Relaxed surfaces of Zr3Y4O12 (P-1)

Miller indices refer to the conventional cell with roughly a = 6.4 Å, b = 6.4 Å, c = 6.4 Å, alpha = 99.3°, beta = 99.3°, gamma = 99.3°. A slab's termination, or an adsorbate's site, needn't be the most stable one. Unless it was free, the lattice is the bulk crystal's, which may come from another functional.

A (111) slab (36 O, 12 Y and 9 Zr atoms), relaxed in r2SCAN:
57
Lattice="9.6919 0 0 -4.7019 8.5406 0 0 0 23.921" pbc="T T F"
O 1.387 4.059 8.002
O -1.809 4.843 8.065
O 0.924 7.308 8.186
O 1.919 0.047 8.291
O 8.392 1.403 8.267
O 4.055 6.651 8.427
Y 0.869 1.959 8.778
Zr 0.076 5.398 8.823
Y -3.287 6.484 8.778
Zr 2.737 8.166 8.756
Y 3.995 0.292 9.11
Y 3.293 4.558 9.125
Zr 7.233 3.059 9.189
O 6.038 1.233 9.349
O 5.6 4.358 9.386
O 2.973 2.353 9.544
O -0.575 3.576 9.94
O -1.147 6.778 9.901
O 1.625 5.578 10.28
O 3.214 8.183 10.726
O -3.625 6.795 10.956
O 0.858 1.402 11.057
O 6.882 2.871 11.253
O 3.999 0.66 11.383
O 3.585 4.16 11.383
Zr 2.703 2.265 11.655
Y 6.286 0.789 11.82
Y 5.655 4.746 11.77
Zr 4.949 8.217 11.961
Y -1.378 7.104 12.101
Y -0.747 3.147 12.151
Zr 2.205 5.629 12.266
O 1.324 3.733 12.538
O 0.909 7.234 12.538
O -1.973 5.023 12.668
O 4.05 6.491 12.864
O 8.533 1.098 12.965
O -3.008 8.251 13.195
O 3.284 2.316 13.641
O 6.055 1.116 14.02
O 5.483 4.318 13.982
O 1.936 5.54 14.377
O -0.692 3.536 14.535
O -1.13 6.661 14.572
Zr -2.324 4.834 14.732
Y 1.615 3.336 14.796
Y 0.913 7.601 14.811
Y 8.195 1.409 15.143
Zr 4.832 2.495 15.098
Y 4.04 5.935 15.143
Zr -2.531 8.268 15.166
O 0.853 1.243 15.494
O 2.989 7.846 15.63
O 3.984 0.586 15.735
O -3.484 6.491 15.654
O 6.717 3.05 15.856
O 3.522 3.835 15.919

A (111) slab with OH added as an adsorbate (1 H, 37 O, 12 Y and 9 Zr atoms, net moment 1 μB), relaxed in r2SCAN with the first 29 atoms held:
59
Lattice="9.6919 0 0 -4.7019 8.5406 0 0 0 23.921" pbc="T T F"
O 1.387 4.059 6.752
O -1.809 4.843 6.815
O 0.924 7.308 6.936
O 1.919 0.047 7.041
O 8.392 1.403 7.017
O 4.055 6.651 7.177
Y 0.869 1.959 7.528
Y -3.287 6.484 7.528
Zr 2.737 8.166 7.506
Zr 0.076 5.398 7.573
Y 3.995 0.292 7.86
Zr 7.233 3.059 7.939
Y 3.293 4.558 7.875
O 6.038 1.233 8.099
O 5.6 4.358 8.136
O 2.973 2.353 8.294
O -0.575 3.576 8.69
O -1.147 6.778 8.651
O 1.625 5.578 9.03
O 3.214 8.183 9.476
O -3.625 6.795 9.706
O 0.858 1.402 9.807
O 6.882 2.871 10.003
O 3.999 0.66 10.133
O 3.585 4.16 10.133
Zr 2.703 2.265 10.405
Y 5.655 4.746 10.52
Y 6.286 0.789 10.57
Zr 4.949 8.217 10.711
Y -1.401 7.153 10.835
Y -0.746 3.124 10.876
Zr 2.223 5.642 11.011
O 1.321 3.759 11.313
O 0.944 7.24 11.289
O -1.938 5.066 11.407
O 4.142 6.418 11.621
O 8.456 1.046 11.677
O -3.059 8.365 11.902
O 3.22 2.297 12.435
O 6.002 1.09 12.843
O 5.649 4.238 12.878
O -0.803 3.402 13.102
O 2.007 5.58 13.088
O -1.179 6.895 13.088
Zr -2.041 5.012 13.502
Y 0.905 7.506 13.618
Y 1.429 3.513 13.66
Y 8.138 1.371 13.823
Zr 4.651 2.419 13.856
Y 4.107 5.919 13.912
Zr -2.584 8.387 13.88
O 0.784 1.326 14.243
O -3.425 6.595 14.381
O 3.022 7.821 14.377
O 3.923 0.608 14.599
O 6.634 3.177 14.623
O 3.471 3.861 14.682
O -0.227 5.166 14.896
H -0.349 5.207 15.848

A (111) slab with OH added as an adsorbate (1 H, 37 O, 12 Y and 9 Zr atoms, net moment 1 μB), relaxed in r2SCAN with the first 29 atoms held:
59
Lattice="9.6919 0 0 -4.7019 8.5406 0 0 0 23.921" pbc="T T F"
O 1.387 4.059 6.752
O -1.809 4.843 6.815
O 0.924 7.308 6.936
O 1.919 0.047 7.041
O 8.392 1.403 7.017
O 4.055 6.651 7.177
Y 0.869 1.959 7.528
Y -3.287 6.484 7.528
Zr 2.737 8.166 7.506
Zr 0.076 5.398 7.573
Y 3.995 0.292 7.86
Zr 7.233 3.059 7.939
Y 3.293 4.558 7.875
O 6.038 1.233 8.099
O 5.6 4.358 8.136
O 2.973 2.353 8.294
O -0.575 3.576 8.69
O -1.147 6.778 8.651
O 1.625 5.578 9.03
O 3.214 8.183 9.476
O -3.625 6.795 9.706
O 0.858 1.402 9.807
O 6.882 2.871 10.003
O 3.999 0.66 10.133
O 3.585 4.16 10.133
Zr 2.703 2.265 10.405
Y 5.655 4.746 10.52
Y 6.286 0.789 10.57
Zr 4.949 8.217 10.711
Y -0.732 3.105 10.883
Y -1.4 7.126 10.854
Zr 2.216 5.627 11.031
O 0.929 7.231 11.285
O 1.395 3.671 11.42
O -1.935 5.044 11.399
O 4.089 6.455 11.6
O 8.476 1.042 11.685
O -3.022 8.396 11.915
O 3.47 2.312 12.371
O 6.021 1.112 12.799
O 5.608 4.343 12.83
O -0.821 3.399 13.085
O 1.97 5.592 13.1
O -1.191 6.818 13.14
Zr -2.138 4.923 13.513
Y 0.884 7.549 13.604
Y 1.312 3.591 13.823
Y 8.175 1.373 13.886
Zr 4.95 2.524 13.948
Y 4.104 5.953 13.86
Zr -2.552 8.373 13.903
O 0.834 1.356 14.265
O -3.452 6.605 14.413
O 2.999 7.822 14.371
O 3.969 0.627 14.518
O 3.484 3.843 14.6
O 6.752 2.954 14.739
O -0.215 5.018 14.979
H -0.348 5.083 15.928

A (111) slab (36 O, 12 Y and 9 Zr atoms), relaxed in HSE06+D4 with the first 29 atoms held:
57
Lattice="9.6919 0 0 -4.7019 8.5406 0 0 0 23.921" pbc="T T F"
O 1.387 4.059 6.752
O -1.809 4.843 6.815
O 0.924 7.308 6.936
O 1.919 0.047 7.041
O 8.392 1.403 7.017
O 4.055 6.651 7.177
Y 0.869 1.959 7.528
Y -3.287 6.484 7.528
Zr 2.737 8.166 7.506
Zr 0.076 5.398 7.573
Y 3.995 0.292 7.86
Zr 7.233 3.059 7.939
Y 3.293 4.558 7.875
O 6.038 1.233 8.099
O 5.6 4.358 8.136
O 2.973 2.353 8.294
O -0.575 3.576 8.69
O -1.147 6.778 8.651
O 1.625 5.578 9.03
O 3.214 8.183 9.476
O -3.625 6.795 9.706
O 0.858 1.402 9.807
O 6.882 2.871 10.003
O 3.999 0.66 10.133
O 3.585 4.16 10.133
Zr 2.703 2.265 10.405
Y 5.655 4.746 10.52
Y 6.286 0.789 10.57
Zr 4.949 8.217 10.711
Y -1.38 7.104 10.833
Y -0.746 3.146 10.883
Zr 2.206 5.625 10.995
O 1.325 3.73 11.266
O 0.913 7.229 11.269
O -1.975 5.023 11.401
O 4.044 6.493 11.589
O 8.536 1.1 11.691
O -3.006 8.247 11.92
O 3.287 2.325 12.361
O 6.052 1.115 12.744
O 5.488 4.318 12.705
O 1.94 5.536 13.091
O -0.694 3.535 13.253
O -1.132 6.662 13.292
Zr -2.323 4.834 13.444
Y 1.617 3.337 13.507
Y 0.912 7.599 13.518
Y 8.192 1.409 13.85
Zr 4.832 2.499 13.804
Y 4.039 5.935 13.844
Zr -2.53 8.264 13.874
O 0.862 1.238 14.192
O -3.483 6.49 14.344
O 2.988 7.846 14.322
O 3.979 0.588 14.424
O 6.716 3.047 14.55
O 3.527 3.832 14.615

A (111) slab with OH added as an adsorbate (1 H, 37 O, 12 Y and 9 Zr atoms, net moment 1 μB), relaxed in HSE06+D4 with the first 29 atoms held:
59
Lattice="9.6919 0 0 -4.7019 8.5406 0 0 0 23.921" pbc="T T F"
O 1.387 4.059 6.752
O -1.809 4.843 6.815
O 0.924 7.308 6.936
O 1.919 0.047 7.041
O 8.392 1.403 7.017
O 4.055 6.651 7.177
Y 0.869 1.959 7.528
Y -3.287 6.484 7.528
Zr 2.737 8.166 7.506
Zr 0.076 5.398 7.573
Y 3.995 0.292 7.86
Zr 7.233 3.059 7.939
Y 3.293 4.558 7.875
O 6.038 1.233 8.099
O 5.6 4.358 8.136
O 2.973 2.353 8.294
O -0.575 3.576 8.69
O -1.147 6.778 8.651
O 1.625 5.578 9.03
O 3.214 8.183 9.476
O -3.625 6.795 9.706
O 0.858 1.402 9.807
O 6.882 2.871 10.003
O 3.999 0.66 10.133
O 3.585 4.16 10.133
Zr 2.703 2.265 10.405
Y 5.655 4.746 10.52
Y 6.286 0.789 10.57
Zr 4.949 8.217 10.711
Y -1.403 7.152 10.815
Y -0.747 3.126 10.857
Zr 2.222 5.638 10.989
O 1.322 3.758 11.29
O 0.951 7.238 11.269
O -1.935 5.069 11.384
O 4.132 6.422 11.594
O 8.461 1.049 11.651
O -3.056 8.357 11.876
O 3.22 2.297 12.405
O 6.006 1.093 12.819
O 5.664 4.222 12.852
O -0.809 3.403 13.072
O 2.006 5.577 13.053
O -1.177 6.892 13.055
Zr -2.041 5.015 13.461
Y 1.429 3.51 13.612
Y 0.909 7.506 13.57
Y 8.148 1.366 13.776
Zr 4.648 2.422 13.806
Zr -2.578 8.383 13.835
Y 4.108 5.919 13.857
O 0.792 1.318 14.185
O -3.424 6.596 14.315
O 3.026 7.82 14.314
O 3.921 0.612 14.537
O 6.632 3.177 14.592
O 3.474 3.858 14.618
O -0.248 5.173 14.856
H -0.37 5.206 15.805
